Relaxed structures from a DFT study of SiC adsorbed on Al-terminated γ-TiAl(110)

They can include metastable forms and reference structures, such as a clean host or a free molecule. Learned potentials proposed many of the starting structures, and made any amorphous part.

A slab (Al48CSiTi36), relaxed in rev-vdW-DF2 with the first 48 atoms held:
86
Lattice="12.1905 0 0 -4.0635 11.2331 0 0 0 22.5" pbc="T T F"
Al 0 1.404 6
Al 4.064 1.404 6
Al 8.127 1.404 6
Al 0 4.212 6
Al 4.064 4.212 6
Al 8.127 4.212 6
Al 0 7.021 6
Al 4.064 7.021 6
Al 8.127 7.021 6
Al 0 9.829 6
Al 4.064 9.829 6
Al 8.127 9.829 6
Ti 2.032 0 7.404
Ti 6.095 0 7.404
Ti 10.159 0 7.404
Ti 2.032 2.808 7.404
Ti 6.095 2.808 7.404
Ti 10.159 2.808 7.404
Ti -2.032 5.617 7.404
Ti 2.032 5.617 7.404
Ti 6.095 5.617 7.404
Ti -2.032 8.425 7.404
Ti 2.032 8.425 7.404
Ti 6.095 8.425 7.404
Al 0 1.404 8.808
Al 4.064 1.404 8.808
Al 8.127 1.404 8.808
Al 0 4.212 8.808
Al 4.064 4.212 8.808
Al 8.127 4.212 8.808
Al 0 7.021 8.808
Al 4.064 7.021 8.808
Al 8.127 7.021 8.808
Al 0 9.829 8.808
Al 4.064 9.829 8.808
Al 8.127 9.829 8.808
Ti 2.032 0 10.212
Ti 6.095 0 10.212
Ti 10.159 0 10.212
Ti 2.032 2.808 10.212
Ti 6.095 2.808 10.212
Ti 10.159 2.808 10.212
Ti -2.032 5.617 10.212
Ti 2.032 5.617 10.212
Ti 6.095 5.617 10.212
Ti -2.032 8.425 10.212
Ti 2.032 8.425 10.212
Ti 6.095 8.425 10.212
Al -0.001 1.393 11.624
Al 4.062 1.412 11.638
Al 8.13 1.405 11.643
Al 0.002 4.228 11.633
Al 4.031 4.193 11.635
Al 8.158 4.188 11.637
Al 0.002 7.032 11.65
Al 4.036 7.039 11.62
Al 8.152 7.032 11.62
Al 0.005 9.828 11.644
Al 4.067 9.835 11.646
Al 8.117 9.815 11.639
Ti 6.093 5.568 12.794
Ti 1.985 2.81 13.038
Ti 10.215 2.804 13.04
Ti -2.037 11.22 13.036
Ti 6.076 0.038 13.066
Ti 6.088 2.872 13.131
Ti -2.035 5.632 13.075
Ti 2.037 5.637 13.074
Ti -2.054 8.42 13.08
Ti 2.06 8.439 13.081
Ti 6.117 11.212 13.056
Ti 6.087 8.354 13.181
Al 0.003 1.4 14.364
Al 4.01 1.405 14.367
Al 8.178 1.408 14.362
Al 0.003 4.232 14.364
Al 0.005 7.038 14.367
Al -0.001 9.831 14.359
Al 4.03 9.883 14.364
Al 8.158 9.852 14.363
Al 3.903 4.186 14.47
Al 8.284 4.18 14.465
C 6.093 6.782 14.538
Al 4.04 6.993 14.471
Al 8.145 6.985 14.469
Si 6.095 5.06 15.404

A slab (Al48CSiTi36), relaxed in rev-vdW-DF2 with the first 48 atoms held:
86
Lattice="12.1905 0 0 -4.0635 11.2331 0 0 0 22.5" pbc="T T F"
Al 0 1.404 6
Al 4.064 1.404 6
Al 8.127 1.404 6
Al 0 4.212 6
Al 4.064 4.212 6
Al 8.127 4.212 6
Al 0 7.021 6
Al 4.064 7.021 6
Al 8.127 7.021 6
Al 0 9.829 6
Al 4.064 9.829 6
Al 8.127 9.829 6
Ti 2.032 0 7.404
Ti 6.095 0 7.404
Ti 10.159 0 7.404
Ti 2.032 2.808 7.404
Ti 6.095 2.808 7.404
Ti 10.159 2.808 7.404
Ti -2.032 5.617 7.404
Ti 2.032 5.617 7.404
Ti 6.095 5.617 7.404
Ti -2.032 8.425 7.404
Ti 2.032 8.425 7.404
Ti 6.095 8.425 7.404
Al 0 1.404 8.808
Al 4.064 1.404 8.808
Al 8.127 1.404 8.808
Al 0 4.212 8.808
Al 4.064 4.212 8.808
Al 8.127 4.212 8.808
Al 0 7.021 8.808
Al 4.064 7.021 8.808
Al 8.127 7.021 8.808
Al 0 9.829 8.808
Al 4.064 9.829 8.808
Al 8.127 9.829 8.808
Ti 2.032 0 10.212
Ti 6.095 0 10.212
Ti 10.159 0 10.212
Ti 2.032 2.808 10.212
Ti 6.095 2.808 10.212
Ti 10.159 2.808 10.212
Ti -2.032 5.617 10.212
Ti 2.032 5.617 10.212
Ti 6.095 5.617 10.212
Ti -2.032 8.425 10.212
Ti 2.032 8.425 10.212
Ti 6.095 8.425 10.212
Al 0.011 1.38 11.608
Al 0.012 4.239 11.609
Al -0.002 7.027 11.629
Al 4.06 7.023 11.628
Al 8.122 7.007 11.634
Al -0.005 9.832 11.63
Al 4.063 9.841 11.633
Al 8.123 9.819 11.629
Al 4.061 1.412 11.662
Al 8.132 1.412 11.668
Al 4.061 4.205 11.662
Al 8.128 4.201 11.666
Ti 6.066 0 13.035
Ti 1.967 2.811 13.009
Ti 10.299 2.807 12.973
Ti 2.032 5.631 13.046
Ti 6.069 5.62 13.027
Ti -2.045 8.416 13.039
Ti 2.026 8.448 13.036
Ti 6.091 8.411 13.032
Ti -2.039 11.219 13.041
Ti 10.157 0.012 13.058
Ti 10.148 5.6 13.056
Ti 6.092 2.806 13.22
Al 0.015 1.391 14.365
Al 0.015 4.229 14.363
Al -0.003 7.027 14.35
Al 4.044 7.039 14.361
Al 8.107 7.016 14.364
Al -0.029 9.816 14.359
Al 4.059 9.832 14.364
Al 8.12 9.815 14.354
Al 3.895 1.363 14.46
Al 8.345 1.361 14.503
Al 8.328 4.245 14.492
Al 3.908 4.256 14.46
C 7.108 2.792 15.013
Si 5.458 2.802 15.846
